Relaxed structures: amorphous SiO2/HfO2 with an oxide layer of 75% Cs and 25% P

Each slab has the added oxide between SiO2 below and HfO2 above. Learned potentials melted, quenched and relaxed it. DFT then relaxed only its middle, for up to 12 steps.

A slab (Cs6Hf24O104P2Si24), relaxed in r2SCAN:
160
Lattice="10.5 0 0 0 10.5 0 0 0 30" pbc="T T F"
O 1.267 0.123 5.007
O 0.49 7.967 5.111
O 6.557 0.323 5.201
O 2.345 2.781 5.179
O 9.202 10.196 5.248
O 3.813 0.568 5.319
O 9.549 5.747 5.499
Si 2.338 1.19 5.636
O 5.148 8.707 5.608
Si 0.176 9.542 5.579
O 1.743 5.409 5.664
O 7.135 4.186 5.825
O 4.388 4.452 5.892
Si 0.481 6.482 5.897
O 7.004 6.656 5.92
Si 5.132 10.328 5.864
Si 2.765 4.144 6.034
Si 7.849 10.387 6.132
Si 8.097 5.47 6.2
Si 6.256 7.944 6.539
Si 5.749 4.013 6.715
O 7.51 8.94 6.803
O 1.971 1.234 7.22
O 0.181 9.492 7.193
O 5.652 2.505 7.269
O 7.8 0.941 7.394
O 5.297 0.058 7.49
O 0.517 6.892 7.471
O 2.685 3.723 7.604
O 8.501 5.274 7.776
O 5.387 7.601 7.87
Si 6.307 1.23 8.041
O 5.978 4.854 8.106
Si 2.272 2.344 8.349
Si 0.326 8.301 8.261
Si 7.363 5.081 8.902
O 0.85 2.496 9.205
O 1.708 8.543 9.167
O 9.65 8.208 9.346
O 3.437 2.114 9.423
Si 5.664 7.284 9.423
O 6.284 1.217 9.656
O 7.033 6.43 9.709
O 7.783 3.842 9.812
O 4.325 6.536 9.957
O 6.027 8.621 10.263
O 0.692 4.667 10.597
O 2.673 0.057 10.688
Si 0.541 3.036 10.718
Si 2.089 9.081 10.668
Si 3.107 1.573 10.917
Si 9.878 8.263 10.958
Si 6.07 1.236 11.28
O 9.55 2.925 11.399
Si 8.002 3.588 11.403
O 0.638 9.173 11.414
Si 3.717 6.669 11.46
O 10.325 6.774 11.478
O 3.199 8.227 11.501
O 8.536 8.916 11.503
O 1.822 2.389 11.56
Si 6.914 8.833 11.618
O 4.525 1.632 11.695
O 2.287 5.952 11.79
O 7.048 2.368 11.885
P 0.777 5.583 11.871
O 6.437 10.34 12.025
O 7.463 4.935 12.143
O 4.824 6.011 12.421
O 6.743 7.601 12.626
Si 6.414 6.005 12.997
O 0.378 4.985 13.144
O 6.542 5.712 14.508
Cs 2.966 0.832 15.052
Cs 6.424 2.847 15.356
O 3.858 3.232 16.13
Cs 8.368 7.057 16.23
Cs 10.213 3.934 16.52
Cs 4.392 6.599 16.566
O 4.567 9.689 16.587
Cs 9.842 10.378 16.78
O 8.426 2.026 17.231
O 1.796 2.065 17.421
Si 2.93 3.287 17.407
O 6.885 9.077 17.365
O 5.998 1.025 17.605
O 2.265 4.8 17.573
P 5.66 10.038 17.557
Hf 7.519 2.007 18.902
O 3.508 2.992 18.937
O 8.617 3.927 19.093
O 5.356 9.697 19.073
O 6.099 3.584 19.235
O 8.37 6.965 19.188
O 0.599 7.078 19.216
O 3.099 7.158 19.221
O 5.874 6.85 19.283
O 0.469 10.432 19.315
O 2.97 10.44 19.309
O 8.082 10.466 19.319
O 0.848 3.552 19.472
Hf 1.863 5.42 19.487
Hf 1.845 1.658 19.575
Hf 7.166 8.63 19.612
Hf 7.215 5.266 19.784
Hf 1.908 8.764 19.776
O 8.641 1.921 20.695
Hf 4.641 3.333 20.695
O 3.429 5.11 20.701
Hf 4.432 0.011 20.827
Hf 9.587 0.081 20.798
Hf 9.821 3.584 20.787
Hf 4.494 6.959 20.766
Hf 9.759 7.02 20.81
O 8.622 8.723 21.044
O 5.818 1.596 21.091
O 3.285 1.75 21.058
O 8.61 5.304 21.224
O 0.654 5.366 21.229
O 3.352 8.72 21.178
O 5.908 8.692 21.249
O 0.571 1.687 21.251
O 5.854 5.189 21.299
O 0.622 8.693 21.299
O 4.711 3.475 22.922
O 9.965 3.47 22.916
O 4.708 6.97 22.907
O 9.957 6.974 22.92
O 4.711 10.465 22.915
O 9.958 10.464 22.922
O 1.989 3.468 23.115
O 7.238 3.472 23.11
O 1.982 6.969 23.108
O 7.236 6.972 23.119
O 1.986 10.467 23.11
O 7.237 10.473 23.123
Hf 0.874 1.718 23.401
Hf 6.125 1.722 23.405
Hf 0.873 5.219 23.399
Hf 6.122 5.222 23.4
Hf 0.868 8.719 23.404
Hf 6.124 8.721 23.4
Hf 3.457 3.469 24.504
Hf 8.709 3.471 24.499
Hf 3.459 6.968 24.491
Hf 8.707 6.971 24.507
Hf 3.457 10.466 24.497
Hf 8.709 10.47 24.509
O 2.311 1.717 24.928
O 4.75 1.718 24.873
O 7.562 1.728 24.933
O 10.002 1.721 24.872
O 2.311 5.22 24.925
O 4.751 5.226 24.872
O 7.56 5.219 24.929
O 10.002 5.222 24.872
O 2.31 8.719 24.924
O 4.75 8.716 24.868
O 7.559 8.722 24.934
O 10.001 8.721 24.882

A slab (Cs6Hf24O104P2Si24), relaxed in r2SCAN:
160
Lattice="10.5 0 0 0 10.5 0 0 0 31" pbc="T T F"
O 7.506 3.908 5.421
O 5.923 6.235 5.611
O 10.264 2.8 5.699
Si 8.931 3.667 6.207
Si 6.281 4.722 6.182
O 3.517 6.931 6.24
O 1.143 0.468 6.329
O 2.437 2.69 6.335
O 4.933 3.802 6.254
O 5.306 8.948 6.253
O 4.754 1.205 6.546
O 9.44 5.187 6.517
Si 5.055 7.336 6.476
Si 0.943 2.064 6.614
O 1.452 8.335 6.735
Si 3.985 2.627 6.883
O 1.377 5.684 7.06
Si 2.263 7.018 7.243
Si 4.836 10.209 7.211
Si 1.723 9.815 7.314
O 8.547 2.899 7.59
O 3.308 9.922 7.639
O 6.855 5.044 7.671
Si 10.419 5.594 7.738
O 5.298 7.05 8.064
O 0.447 2.175 8.184
O 3.798 2.827 8.488
O 10.167 6.987 8.515
O 5.816 10.239 8.517
Si 6.586 6.3 8.656
O 7.691 7.498 8.721
O 1.031 9.946 8.735
Si 9.658 3 8.769
O 2.628 7.058 8.823
O 10.247 4.505 8.921
Si 9.049 7.432 9.584
O 9.363 8.962 9.827
Si 6.202 0.449 9.963
O 5.738 2.016 9.971
Si 4.28 2.697 9.986
Si 0.331 9.536 10.108
O 9.2 2.62 10.224
O 6.318 5.959 10.242
Si 2.47 7.391 10.382
O 7.72 0.364 10.472
O 4.298 4.219 10.502
O 3.774 8.208 10.778
O 1.21 8.33 10.786
O 3.147 1.928 10.862
O 9.085 6.537 10.914
O 10.421 0.21 11.128
O 5.245 10.31 11.081
O 2.438 6.01 11.255
Si 8.816 0.205 11.717
Si 3.59 4.965 11.731
Si 9.693 2.853 11.75
Si 6.133 6.404 11.802
Si 4.695 9.015 11.803
O 0.793 2.721 11.926
O 5.948 7.999 12.051
Si 2.338 2.367 12.196
O 9.252 4.279 12.309
Si 8.984 5.902 12.436
O 8.885 1.681 12.521
O 4.791 5.742 12.476
O 2.96 3.822 12.701
O 7.35 5.924 12.738
O 8.593 9.555 12.734
O 3.898 9.444 13.147
O 2.498 1.234 13.316
O 9.838 6.491 13.601
O 5.154 1.149 13.939
Cs 0.735 8.978 13.924
Si 3.785 0.408 14.005
Cs 7.005 2.904 14.629
Cs 6.79 9.127 14.653
Cs 1.203 4.749 15.011
O 3.218 0.01 15.468
O 7.206 0.511 16.823
O 3.333 6.351 16.904
Cs 6.107 6.301 17.108
Hf 3.086 0.244 17.448
O 5.003 1.468 17.74
O 5.208 9.54 17.672
P 6.079 0.382 17.786
O 1.793 1.664 17.757
O 2.044 4.439 17.844
O 2.094 9.146 17.923
Cs 8.99 8.742 18
P 2.822 5.719 18.154
O 1.964 6.585 19.12
Hf 1.337 2.98 19.168
O 4.025 5.348 19.155
O 6.649 0.075 19.25
O 9.976 2.013 19.342
O 10.371 4.57 19.548
O 6.916 2.49 19.641
O 7.066 4.925 19.575
O 3.463 10.477 19.63
O 3.404 2.845 19.776
O 6.378 7.608 19.822
Hf 5.164 9.113 19.849
O 0.111 9.772 19.773
Hf 1.864 8.9 19.931
Hf 8.678 3.465 20.031
Hf 5.248 3.621 20.034
O 8.97 7.13 20.537
O 3.745 7.976 20.549
O 1.423 2.09 21.027
Hf 7.25 6.298 21.008
Hf 10.294 0.734 21.058
Hf 0.012 5.994 21.067
Hf 3.201 6.139 21.097
Hf 6.993 1.023 21.179
Hf 3.277 1.278 21.186
O 1.418 7.402 21.327
O 5.184 2.198 21.458
O 8.68 2.177 21.524
O 1.756 4.825 21.541
O 5.106 5.066 21.497
O 8.733 4.827 21.617
O 5.385 10.079 21.565
O 1.803 10.194 21.621
O 8.538 10.175 21.576
O 3.435 0.806 23.238
O 6.936 0.81 23.238
O 10.436 0.805 23.239
O 3.434 6.053 23.222
O 6.931 6.057 23.221
O 10.437 6.054 23.225
O 3.435 3.524 23.422
O 6.936 3.528 23.425
O 10.439 3.524 23.42
O 3.434 8.779 23.429
O 6.936 8.782 23.432
O 10.434 8.778 23.429
Hf 1.687 4.64 23.704
Hf 5.185 4.64 23.703
Hf 8.688 4.64 23.701
Hf 1.685 9.892 23.721
Hf 5.185 9.892 23.72
Hf 8.686 9.894 23.722
Hf 3.435 2.056 24.82
Hf 6.937 2.058 24.82
Hf 10.437 2.058 24.819
Hf 3.434 7.299 24.811
Hf 6.934 7.3 24.811
Hf 10.434 7.302 24.812
O 1.688 0.759 25.196
O 5.186 0.758 25.195
O 8.686 0.76 25.197
O 1.685 3.203 25.238
O 5.184 3.201 25.236
O 8.688 3.203 25.235
O 1.688 6.004 25.18
O 5.183 6.003 25.179
O 8.683 6.005 25.175
O 1.683 8.446 25.242
O 5.183 8.444 25.24
O 8.685 8.446 25.244

A slab (Cs6Hf24O104P2Si24), relaxed in r2SCAN:
160
Lattice="10.5 0 0 0 10.5 0 0 0 31" pbc="T T F"
O 0.204 5.249 5.485
O 2.096 7.242 5.618
O 9.776 2.42 5.74
O 10 7.893 5.84
O 7.37 8.236 5.823
O 7.091 1.838 5.885
O 8.949 10.359 5.949
O 4.869 7.239 5.954
Si 0.604 6.722 6.106
Si 10.411 3.842 6.322
Si 8.625 1.405 6.372
Si 8.78 8.806 6.422
O 4.255 3.054 6.49
Si 3.409 7.758 6.463
O 3.461 9.398 6.487
Si 6.324 7.329 6.676
Si 5.748 2.313 6.773
O 1.421 3.504 6.905
O 7.015 5.874 6.865
O 9.135 4.276 7.234
O 5.224 0.851 7.294
Si 2.862 2.906 7.412
Si 3.783 0.12 7.519
O 2.651 1.291 7.481
O 6.499 3.457 7.645
Si 7.624 4.631 7.689
O 0.657 6.54 7.723
O 3.221 7.095 7.941
O 8.755 1.414 8.015
O 6.136 8.044 8.139
O 8.639 8.682 8.07
Si 1.826 6.92 8.764
O 3.176 3.6 8.87
Si 7.291 8.768 9.03
O 3.758 9.966 8.979
O 7.843 4.937 9.253
O 7.026 10.352 9.277
O 1.555 8.38 9.416
Si 8.131 1.046 9.484
O 1.909 5.72 9.828
Si 2.759 9.288 10.02
O 7.424 2.383 10.069
Si 2.788 4.413 10.208
O 9.25 0.42 10.507
Si 7.906 3.908 10.536
O 7.32 8.092 10.505
O 3.671 8.293 10.899
O 2.155 10.484 10.901
O 1.993 3.339 11.116
O 9.435 3.629 11.071
O 4.024 4.958 11.11
O 7.03 4.495 11.732
Si 9.296 0.21 12.141
Si 7.178 8.261 12.139
Si 1.922 0.049 12.496
Si 4.016 8.293 12.471
O 8.218 9.511 12.524
O 5.613 8.656 12.595
O 8.943 1.671 12.747
Si 1.996 3.079 12.713
Si 9.487 3.239 12.68
Si 4.094 5.256 12.72
O 0.314 10.274 12.668
O 7.541 6.874 12.862
O 2.411 1.516 13.023
O 3.619 6.816 13.032
O 2.961 9.413 13.138
O 0.508 3.268 13.256
Si 7.233 5.254 13.339
O 3.017 4.173 13.375
O 8.77 4.465 13.404
O 5.493 5.077 13.406
Cs 5.751 1.814 14.007
Cs 10.443 7.283 14.554
O 7.252 5.278 15.009
O 8.408 2.458 15.276
O 7.095 0.42 16.022
O 9.643 0.397 16.173
P 8.386 1.201 16.253
Hf 7.593 3.953 16.524
Cs 4.712 6.092 16.663
O 5.767 3.303 16.896
O 0.229 7.475 17.38
Cs 4.541 9.886 17.359
Cs 0.766 2.624 17.494
O 8.291 2.046 17.617
O 8.252 5.007 17.903
Cs 8.049 8.734 18.15
O 3.635 1.737 18.539
O 1.246 5.445 18.526
P 0.416 6.73 18.659
O 3.336 7.217 18.739
Hf 5.356 2.749 18.767
O 4.369 4.426 19.141
O 6.387 0.885 19.395
O 9.627 6.5 19.483
O 6.792 6.69 19.679
O 6.939 3.477 19.777
O 1.128 7.57 19.791
Hf 8.206 1.774 19.936
Hf 2.92 5.435 19.901
O 9.727 0.521 20
O 2.017 10.301 20.028
O 9.519 3.331 20.122
O 2.001 3.493 20.142
Hf 8.043 5.138 20.137
Hf 3.042 8.439 20.287
Hf 2.799 1.632 20.354
O 4.815 9.234 20.358
O 3.913 6.724 21.165
O 4.424 1.529 21.329
Hf 5.907 0.152 21.388
Hf 5.905 7.122 21.388
Hf 0.376 10.261 21.418
Hf 0.439 3.732 21.47
Hf 0.047 7.049 21.591
O 9.63 8.74 21.592
O 9.549 5.301 21.702
O 1.629 5.432 21.712
O 7.457 1.434 21.775
O 1.273 1.733 21.848
O 6.947 5.478 21.878
O 1.741 8.643 21.943
O 6.818 8.849 21.932
O 0.507 0.035 23.569
O 5.755 0.034 23.57
O 0.506 3.533 23.566
O 5.755 3.534 23.572
O 0.505 7.04 23.568
O 5.756 7.033 23.568
O 3.035 0.038 23.763
O 8.285 0.032 23.769
O 3.034 3.537 23.765
O 8.282 3.531 23.765
O 3.033 7.039 23.76
O 8.284 7.035 23.767
Hf 1.92 5.289 24.049
Hf 1.917 8.789 24.049
Hf 1.92 1.788 24.051
Hf 7.169 1.781 24.055
Hf 7.17 5.283 24.053
Hf 7.169 8.784 24.054
Hf 4.503 0.035 25.155
Hf 9.757 0.033 25.157
Hf 4.506 3.536 25.156
Hf 9.757 3.533 25.152
Hf 4.503 7.037 25.152
Hf 9.756 7.036 25.154
O 0.551 1.787 25.525
O 5.8 1.784 25.528
O 0.552 5.288 25.522
O 5.802 5.288 25.528
O 0.547 8.789 25.524
O 5.794 8.784 25.522
O 3.358 1.788 25.58
O 8.61 1.784 25.582
O 3.36 5.289 25.576
O 8.612 5.283 25.577
O 3.353 8.788 25.579
O 8.605 8.784 25.587

A slab (Cs6Hf24O104P2Si24), relaxed in r2SCAN:
160
Lattice="10.5 0 0 0 10.5 0 0 0 30" pbc="T T F"
O 7.592 0.254 5.09
O 5.003 0.852 5.081
O 8.409 8.034 5.095
O 10.147 10.115 5.316
O 2.281 0.068 5.367
O 4.732 4.597 5.53
O 7.334 5.437 5.468
O 6.743 2.852 5.636
Si 8.635 9.6 5.618
Si 6.46 1.243 5.75
O 3.147 2.494 5.834
O 2.041 4.934 5.804
Si 3.574 0.929 5.879
O 9.927 5.965 5.9
Si 8.407 6.592 5.926
Si 6.264 4.363 6.085
Si 3.355 4.049 6.218
Si 0.918 10.482 6.265
Si 0.693 5.272 6.671
O 0.814 1.424 6.987
O 8.428 9.501 7.227
O 6.341 0.931 7.343
O 0.218 3.897 7.336
O 3.861 0.274 7.354
O 7.872 6.981 7.418
O 5.873 8.886 7.534
O 0.94 9.397 7.469
O 6.105 4.55 7.717
O 3.555 4.084 7.844
O 1.153 6.205 7.899
Si 7.405 8.448 7.922
Si 5.293 10.36 7.995
Si 0.314 2.493 8.077
O 9.287 2.164 8.47
Si 4.897 4.13 8.758
Si 0.907 9.418 9.083
Si 0.458 6.437 9.357
O 1.096 2.782 9.501
O 5.381 2.757 9.536
O 9.36 6.274 9.518
O 7.808 8.517 9.486
O 10.141 10.365 9.491
O 2.397 9.835 9.558
O 4.98 10.272 9.567
Si 9.063 1.079 9.698
O 0.745 7.971 9.777
O 7.42 0.949 9.867
O 4.552 5.176 9.944
O 4.319 7.765 9.858
O 6.758 6.352 10.061
Si 3.807 9.291 10.144
O 1.247 5.385 10.314
Si 8.183 7.126 10.334
Si 5.226 6.547 10.489
Si 6.417 2.058 10.572
Si 0.907 3.856 10.741
O 9.462 1.531 11.207
O 7.378 3.112 11.341
O 9.9 4.001 11.318
O 3.71 9.467 11.705
O 5.534 1.264 11.765
O 8.536 7.434 11.826
Si 8.905 2.887 11.982
O 1.88 3.404 11.968
O 5.278 6.775 12.108
O 3.125 5.566 12.657
Cs 8.09 9.967 12.889
O 4.228 2.963 12.96
Si 2.909 3.992 13.078
P 4.943 1.59 13.191
Si 3.083 9.544 13.179
Si 4.219 6.616 13.316
Cs 0.366 6.932 13.264
O 8.959 2.753 13.534
O 1.584 9.704 13.54
O 3.9 0.502 13.614
O 3.701 8.102 13.792
O 5.991 1.624 14.231
O 2.495 4.003 14.613
O 4.703 5.841 14.642
Cs 0.648 1.698 15.11
Cs 7.125 3.968 15.353
Hf 3.302 5.324 16.104
Cs 6.592 7.749 16.232
O 1.191 5.734 16.255
O 9.762 4.218 16.922
O 9.466 6.815 16.855
O 3.892 7.035 16.884
P 10.407 5.616 17.044
O 4.371 4.049 17.07
Cs 4.234 0.316 17.237
O 0.144 5.693 18.603
O 0.106 1.891 18.661
O 2.644 5.462 18.719
O 2.657 8.916 18.741
O 8.085 1.963 18.761
O 2.916 2.257 18.798
O 8.111 5.423 18.838
Hf 3.808 7.314 18.843
O -0.001 9.047 18.78
O 8.048 9.119 18.76
Hf 9.377 3.598 19.001
O 5.492 8.324 19.001
Hf 3.974 3.927 19.057
Hf 9.274 7.385 19.105
Hf 9.462 0.255 19.201
O 5.072 5.793 19.604
O 5.725 3.458 19.936
O 5.691 0.38 19.994
Hf 1.621 1.946 20.262
Hf 6.821 5.333 20.328
Hf 1.512 9.078 20.309
Hf 6.681 9.169 20.252
Hf 6.832 1.893 20.368
O 0.322 3.789 20.361
Hf 1.43 5.547 20.367
O 0.287 0.291 20.626
O 0.159 7.22 20.551
O 7.821 7.254 20.688
O 8.158 0.24 20.822
O 2.735 0.255 20.84
O 8.142 3.695 20.792
O 2.825 3.844 20.835
O 2.774 7.228 20.774
O 1.644 1.998 22.448
O 1.639 8.993 22.448
O 6.892 2.002 22.459
O 1.641 5.502 22.452
O 6.888 5.504 22.465
O 6.887 8.997 22.461
O 4.173 1.998 22.649
O 4.171 5.498 22.646
O 9.42 1.999 22.653
O 9.417 5.499 22.653
O 4.168 8.995 22.654
O 9.416 8.995 22.657
Hf 3.059 0.246 22.931
Hf 8.307 0.247 22.942
Hf 3.057 3.747 22.93
Hf 8.305 3.748 22.945
Hf 3.054 7.246 22.933
Hf 8.301 7.247 22.947
Hf 0.397 1.996 24.036
Hf 5.642 1.996 24.043
Hf 0.392 5.496 24.038
Hf 5.637 5.497 24.046
Hf 0.396 8.993 24.038
Hf 5.641 8.995 24.046
O 1.69 0.244 24.402
O 6.937 0.249 24.414
O 1.69 3.743 24.405
O 6.937 3.744 24.42
O 1.69 7.249 24.412
O 6.937 7.251 24.425
O 4.495 0.248 24.465
O 9.75 0.247 24.465
O 4.494 3.749 24.462
O 9.749 3.749 24.467
O 4.494 7.243 24.465
O 9.748 7.244 24.469

A slab (Cs6Hf24O104P2Si24), relaxed in r2SCAN:
160
Lattice="10.5 0 0 0 10.5 0 0 0 31" pbc="T T F"
O 1.678 7.81 5.42
O 2.26 10.498 5.653
O 1.025 2.388 5.863
O 1.518 5.007 5.918
O 9.948 6.637 5.886
O 4.038 8.484 6.072
O 7.526 5.428 6.191
Si 1.042 6.544 6.202
Si 2.509 8.99 6.178
Si 2.102 1.363 6.528
O 3.497 2.172 6.518
O 5.747 3.474 6.593
Si 0.705 3.779 6.638
O 9.637 4.157 6.611
O 5.216 6.1 6.553
O 5.687 0.768 6.678
Si 9.001 5.64 6.74
Si 6.244 4.941 7.039
Si 4.978 2.168 7.133
Si 4.938 7.596 7.081
O 6.199 8.6 7.353
O 2.074 9.091 7.731
O 1.365 6.654 7.801
Si 6.011 10.142 7.82
O 1.629 1.094 8.077
O 0.963 3.523 8.24
O 8.922 6.267 8.232
O 4.189 7.248 8.449
O 7.383 0.137 8.487
O 9.574 1.588 8.536
O 6.573 4.87 8.646
Si 1.471 7.997 8.726
O 4.911 2.234 8.776
O 4.709 10.22 8.845
Si 0.591 2.062 8.88
O 10.448 8.305 9.153
Si 8.236 1.189 9.355
Si 9.548 7.002 9.518
O 7.408 2.55 9.675
Si 4.654 1.023 9.853
Si 7.043 4.093 10.009
Si 3.827 7.154 9.987
O 2.366 7.86 10.076
O 10.487 5.922 10.333
O 0.664 2.031 10.484
O 3.703 5.631 10.517
O 8.428 7.584 10.53
O 8.598 0.399 10.704
O 3.449 1.571 10.792
O 8.35 4.653 10.765
O 5.008 7.892 10.808
O 5.754 0.544 10.963
O 5.885 4.301 11.123
Si 9.693 5.141 11.53
Si 4.551 4.98 11.743
Si 0.429 2.312 12.065
O 10.436 3.865 12.195
Si 8.544 7.664 12.164
Si 8.692 0.187 12.286
Si 3.418 2.171 12.346
O 3.752 3.762 12.419
Si 5.482 7.727 12.352
Si 5.662 0.232 12.562
O 9.372 6.333 12.607
O 9.158 9.136 12.582
O 9.842 1.268 12.742
O 7.031 7.565 12.669
O 1.858 2.033 12.772
O 4.805 6.27 12.778
O 7.233 0.412 13.022
O 5.114 9.216 12.967
O 4.544 1.273 13.13
Cs 1.683 9.41 14.015
O 2.505 1.042 15.52
O 4.052 3.059 15.637
O 0.421 7.488 15.558
O 8.46 6.796 15.694
Cs 2.998 5.758 16.054
P 2.961 2.249 16.312
Cs 6.948 3.438 16.334
P 9.835 6.719 16.302
O 10.318 5.234 16.489
O 1.756 3.24 16.554
Cs 9.224 10.178 16.638
Cs 4.68 9.772 16.788
O 6.764 0.993 17.536
O 3.416 1.77 17.724
O 9.752 7.309 17.783
O 9.791 2.22 17.941
Hf 0.357 3.812 17.904
Cs 6.808 6.656 18.331
O 9.351 4.877 19.16
O 4.548 8.039 19.221
O 1.517 5.34 19.271
O 4.488 5.271 19.308
Hf 6.701 1.167 19.424
O 1.371 2.777 19.39
O 1.573 7.905 19.436
O 4.852 0.121 19.496
O 1.427 0.264 19.538
O 8.597 10.488 19.453
Hf 10.441 6.671 19.594
Hf 3.255 1.466 19.759
O 5.298 2.612 19.81
Hf 10.132 1.453 19.872
Hf 3.22 6.776 19.891
O 8.129 2.49 20.106
O 6.784 8.194 20.79
O 9.98 8.151 20.835
Hf 4.895 4.198 20.901
Hf 4.981 9.191 20.921
Hf 1.498 4.059 21.034
Hf 8.639 4.164 20.987
Hf 1.479 9.351 20.98
Hf 8.349 9.341 21.081
O 3.183 2.926 21.166
O 10.3 2.908 21.316
O 6.779 4.982 21.316
O 3.163 0.167 21.431
O 6.7 0.188 21.443
O 10.321 5.51 21.442
O 3.223 8.138 21.404
O 10.243 0.131 21.51
O 3.155 5.446 21.507
O 1.476 4.25 23.134
O 4.978 4.25 23.135
O 8.479 4.252 23.137
O 1.478 9.5 23.123
O 4.975 9.502 23.123
O 8.478 9.505 23.121
O 1.477 1.526 23.317
O 4.977 1.527 23.321
O 8.477 1.531 23.319
O 1.478 6.774 23.328
O 4.979 6.774 23.327
O 8.478 6.777 23.317
Hf 3.226 0.41 23.603
Hf 6.727 0.413 23.604
Hf 10.227 0.412 23.605
Hf 3.228 5.66 23.619
Hf 6.728 5.659 23.619
Hf 10.227 5.66 23.618
Hf 1.477 2.992 24.713
Hf 4.977 2.992 24.715
Hf 8.478 2.993 24.717
Hf 1.478 8.248 24.71
Hf 4.979 8.249 24.709
Hf 8.478 8.247 24.704
O 3.226 1.843 25.134
O 6.727 1.843 25.137
O 10.227 1.843 25.136
O 3.226 4.285 25.088
O 6.726 4.285 25.091
O 10.229 4.286 25.09
O 3.228 7.099 25.142
O 6.731 7.099 25.139
O 10.223 7.098 25.139
O 3.225 9.539 25.077
O 6.724 9.538 25.073
O 10.226 9.538 25.076

A slab (Cs6Hf24O104P2Si24), relaxed in r2SCAN:
160
Lattice="10.5 0 0 0 10.5 0 0 0 31" pbc="T T F"
O 0.426 2.668 5.424
O 3.056 2.138 5.546
O 5.72 2.302 5.489
O 8.345 2.953 5.576
O 6.562 4.777 6.054
Si 6.883 3.196 6.184
Si 4.426 1.811 6.337
Si 9.728 3.36 6.284
Si 1.737 2.535 6.38
O 10.031 4.957 6.409
O 4.343 6.039 6.379
O 3.531 8.483 6.457
O 1.696 6.511 6.558
O 4.562 0.267 6.713
Si 3.181 6.99 6.959
O 1.871 3.975 7.148
Si 5.746 5.693 7.103
Si 0.891 5.282 7.249
O 1.403 1.349 7.456
O 6.633 6.939 7.591
Si 4.098 9.515 7.58
O 4.299 2.592 7.76
O 6.863 2.815 7.779
O 9.836 2.84 7.839
O 9.449 0.381 8.313
Si 0.095 1.511 8.411
O 5.412 4.876 8.465
O 5.341 8.984 8.469
Si 5.512 3.273 8.579
O 3.284 7.019 8.593
O 7.892 8.933 8.641
O 2.936 9.624 8.731
O 0.522 5.616 8.788
Si 6.588 8.017 8.795
O 0.952 8.051 9.368
Si 8.52 10.205 9.385
Si 2.554 8.251 9.45
O 7.526 0.877 9.795
O 0.475 1.926 9.948
O 5.542 2.398 9.99
Si 0.455 6.662 10.056
O 6.5 7.061 10.067
O 9.392 9.762 10.648
O 2.903 2.837 10.653
Si 6.431 1.3 10.873
O 9.599 7.103 10.917
Si 1.673 1.8 11.022
O 4.184 6.08 11.063
O 2.841 8.42 11.054
O 1.851 0.219 11.152
O 1.519 6.216 11.204
Si 5.777 6.267 11.283
O 6.077 10.253 11.512
O 6.34 4.803 11.666
Si 9.469 8.574 11.716
O 6.94 2.207 12.105
Si 2.929 6.226 12.085
Si 1.942 9.403 12.061
Si 3.078 3.3 12.25
O 6.035 7.399 12.401
O 0.438 8.815 12.426
O 1.714 2.367 12.605
O 8.101 8.801 12.632
Si 6.406 8.986 12.556
O 4.569 2.986 12.76
Si 6.161 3.527 12.755
O 2.719 4.768 12.785
O 3.32 7.214 13.308
O 2.786 9.688 13.392
Cs 9.786 4.424 13.472
O 5.373 9.223 13.801
O 6.769 3.895 14.135
Si 3.808 8.6 14.146
O 9.435 6.023 15.72
Cs 6.366 6.349 15.69
O 3.65 8.492 15.682
Cs 3.521 1.12 16.286
Cs 7.27 2.211 16.517
O 0.766 4.728 16.998
P 9.85 5.422 17.047
Cs 10.214 9.177 17.097
O 4.636 3.661 17.325
O 8.996 4.224 17.529
O 9.602 1.56 18.125
O 9.818 6.551 18.122
Cs 2.583 6.862 18.162
O 1.957 2.077 18.444
O 5.716 5.691 18.384
Hf 0.294 3.17 18.46
P 5.197 4.218 18.587
O 6.305 3.335 19.214
O 3.703 10.028 19.73
O 4.195 4.57 19.777
O 0.367 4.758 19.803
O 7.475 0.051 19.852
O 9.147 8.604 19.871
O 0.696 10.28 19.897
Hf 9.368 0.839 19.974
Hf 2.362 1.04 20.171
O 4.264 1.96 20.257
O 7.662 5.765 20.346
Hf 9.651 6.541 20.271
O 0.243 2.307 20.417
Hf 5.581 6.375 20.373
Hf 6.178 1.463 20.578
O 0.962 7.33 20.652
O 8.141 2.375 20.757
O 3.866 7.293 20.776
O 6.165 8.172 20.902
Hf 7.859 9.042 21.447
Hf 4.206 9.117 21.382
Hf 7.568 4.108 21.544
Hf 0.477 8.98 21.502
Hf 4.022 3.552 21.623
Hf 0.814 3.897 21.596
O 2.333 2.433 21.73
O 5.935 2.797 22.011
O 9.462 4.885 21.998
O 2.453 4.957 22.014
O 5.727 5.227 21.991
O 2.349 10.067 21.956
O 9.377 10.448 21.957
O 5.848 10.463 21.966
O 9.264 7.687 22.056
O 0.623 3.93 23.669
O 4.126 3.931 23.666
O 7.633 3.928 23.669
O 0.623 9.182 23.659
O 4.125 9.183 23.659
O 7.628 9.178 23.661
O 0.623 1.209 23.853
O 4.127 1.209 23.855
O 7.626 1.206 23.85
O 0.621 6.456 23.861
O 4.123 6.455 23.862
O 7.626 6.455 23.862
Hf 2.373 0.094 24.139
Hf 5.875 0.092 24.143
Hf 9.374 0.088 24.139
Hf 2.371 5.341 24.152
Hf 5.874 5.343 24.153
Hf 9.373 5.338 24.156
Hf 0.623 2.674 25.249
Hf 4.126 2.677 25.248
Hf 7.627 2.671 25.248
Hf 0.622 7.93 25.245
Hf 4.121 7.931 25.245
Hf 7.624 7.928 25.248
O 2.376 3.968 25.623
O 5.873 3.969 25.623
O 9.375 3.965 25.631
O 2.37 9.222 25.611
O 5.87 9.223 25.617
O 9.374 9.22 25.617
O 2.374 1.527 25.668
O 5.878 1.527 25.671
O 9.373 1.522 25.669
O 2.371 6.781 25.676
O 5.873 6.783 25.675
O 9.371 6.779 25.678
